Relaxed surfaces of Hf3TeAs3 (I-43m)

Miller indices refer to the conventional cell with roughly a = 10.8 Å. A slab's termination, or an adsorbate's site, needn't be the most stable one. Unless it was free, the lattice is the bulk crystal's, which may come from another functional.

A (100) slab with H added as an adsorbate (As24HHf24Te8), relaxed in RPBE with the first 28 atoms held:
57
Lattice="10.9352 0 0 0 10.9352 0 0 0 23.4222" pbc="T T F"
Te 7.206 3.73 5.088
Te 3.73 7.206 5.088
As 4.077 1.35 6.246
As 1.35 4.077 6.246
As 9.585 6.858 6.246
As 6.858 9.585 6.246
As 9.604 1.331 6.318
As 1.331 9.604 6.318
Hf 6.793 1.314 6.554
Hf 9.621 4.142 6.554
Hf 1.314 6.793 6.554
Hf 4.142 9.621 6.554
Hf 1.368 1.368 6.658
Hf 9.567 9.567 6.658
Te 4.199 4.199 8.919
Te 6.736 6.736 8.919
Hf 4.101 1.317 9.055
Hf 9.551 1.384 9.089
Hf 1.317 4.101 9.055
Hf 9.618 6.834 9.055
Hf 1.384 9.551 9.089
Hf 6.834 9.618 9.055
As 6.822 1.487 9.162
As 9.448 4.113 9.162
As 1.487 6.822 9.162
As 4.113 9.448 9.162
As 1.36 1.36 9.297
As 9.575 9.575 9.297
As 6.823 4.1 11.619
As 4.1 6.823 11.619
As 3.975 1.354 11.749
As 1.354 3.975 11.749
Hf 6.786 1.355 11.849
Hf 4.083 4.083 11.833
Hf 1.355 6.786 11.849
Hf 6.842 6.842 11.83
As 9.571 6.963 11.75
As 6.963 9.571 11.75
Hf 9.571 4.164 11.864
Hf 4.164 9.571 11.864
Te 9.665 1.272 11.997
Te 1.272 9.665 11.997
Hf 4.249 1.294 14.327
Hf 6.844 4.09 14.256
Hf 1.294 4.249 14.327
Hf 4.09 6.844 14.256
Hf 9.581 6.787 14.348
Hf 6.787 9.581 14.348
As 4.107 4.107 14.638
As 6.785 6.785 14.625
As 6.859 1.379 14.667
As 9.555 4.109 14.687
As 1.379 6.859 14.667
As 4.109 9.555 14.687
Te 9.237 9.237 15.776
H 0.74 0.74 15.874
Te 1.923 1.923 16.125

A (100) slab with H added as an adsorbate (As24HHf24Te8), relaxed in RPBE with the first 28 atoms held:
57
Lattice="10.9352 0 0 0 10.9352 0 0 0 23.4222" pbc="T T F"
Te 7.206 3.73 5.088
Te 3.73 7.206 5.088
As 4.077 1.35 6.246
As 1.35 4.077 6.246
As 9.585 6.858 6.246
As 6.858 9.585 6.246
As 9.604 1.331 6.318
As 1.331 9.604 6.318
Hf 6.793 1.314 6.554
Hf 9.621 4.142 6.554
Hf 1.314 6.793 6.554
Hf 4.142 9.621 6.554
Hf 1.368 1.368 6.658
Hf 9.567 9.567 6.658
Te 4.199 4.199 8.919
Te 6.736 6.736 8.919
Hf 4.101 1.317 9.055
Hf 9.551 1.384 9.089
Hf 1.317 4.101 9.055
Hf 9.618 6.834 9.055
Hf 1.384 9.551 9.089
Hf 6.834 9.618 9.055
As 6.822 1.487 9.162
As 9.448 4.113 9.162
As 1.487 6.822 9.162
As 4.113 9.448 9.162
As 1.36 1.36 9.297
As 9.575 9.575 9.297
As 6.824 4.112 11.631
As 4.101 6.834 11.683
As 3.987 1.358 11.754
As 1.356 3.982 11.763
Hf 4.083 4.123 11.845
Hf 6.812 6.852 11.845
As 9.577 6.949 11.754
As 6.953 9.579 11.763
Hf 6.787 1.37 11.862
Hf 9.565 4.148 11.862
Hf 1.389 6.784 11.883
Hf 4.151 9.546 11.883
Te 9.666 1.269 11.995
Te 1.273 9.663 12.001
Hf 6.835 4.1 14.276
Hf 4.15 1.333 14.359
Hf 1.316 4.143 14.375
Hf 9.602 6.785 14.359
Hf 6.792 9.619 14.375
Hf 4.09 6.845 14.504
As 4.132 4.11 14.606
As 6.826 6.803 14.606
As 6.824 1.396 14.661
As 9.539 4.111 14.661
As 1.349 6.811 14.682
As 4.124 9.586 14.682
Te 1.719 1.723 15.809
Te 9.213 9.216 15.809
H 4.184 6.751 16.364

A (100) slab with OH added as an adsorbate (As24HHf24OTe8), relaxed in RPBE with the first 28 atoms held:
58
Lattice="10.9352 0 0 0 10.9352 0 0 0 23.4222" pbc="T T F"
Te 7.206 3.73 5.088
Te 3.73 7.206 5.088
As 4.077 1.35 6.246
As 1.35 4.077 6.246
As 9.585 6.858 6.246
As 6.858 9.585 6.246
As 9.604 1.331 6.318
As 1.331 9.604 6.318
Hf 6.793 1.314 6.554
Hf 9.621 4.142 6.554
Hf 1.314 6.793 6.554
Hf 4.142 9.621 6.554
Hf 1.368 1.368 6.658
Hf 9.567 9.567 6.658
Te 4.199 4.199 8.919
Te 6.736 6.736 8.919
Hf 4.101 1.317 9.055
Hf 9.551 1.384 9.089
Hf 1.317 4.101 9.055
Hf 9.618 6.834 9.055
Hf 1.384 9.551 9.089
Hf 6.834 9.618 9.055
As 6.822 1.487 9.162
As 9.448 4.113 9.162
As 1.487 6.822 9.162
As 4.113 9.448 9.162
As 1.36 1.36 9.297
As 9.575 9.575 9.297
As 6.822 4.113 11.622
As 3.991 1.357 11.757
As 1.356 3.981 11.758
Hf 4.08 4.127 11.839
As 4.095 6.839 11.832
Hf 6.807 6.854 11.839
As 9.577 6.943 11.757
As 6.953 9.578 11.759
Hf 6.794 1.371 11.856
Hf 9.563 4.141 11.856
Hf 1.398 6.782 11.891
Hf 4.152 9.535 11.892
Te 9.672 1.263 11.995
Te 1.277 9.657 12.01
Hf 6.834 4.1 14.267
Hf 4.157 1.339 14.362
Hf 1.302 4.118 14.369
Hf 9.595 6.777 14.363
Hf 6.817 9.632 14.369
As 4.132 4.101 14.592
As 6.833 6.801 14.591
As 6.831 1.4 14.659
As 9.534 4.103 14.658
As 1.322 6.785 14.677
As 4.149 9.612 14.677
Hf 4.081 6.853 14.8
Te 1.708 1.698 15.8
Te 9.233 9.223 15.806
O 4.07 6.877 16.719
H 3.802 7.208 17.583
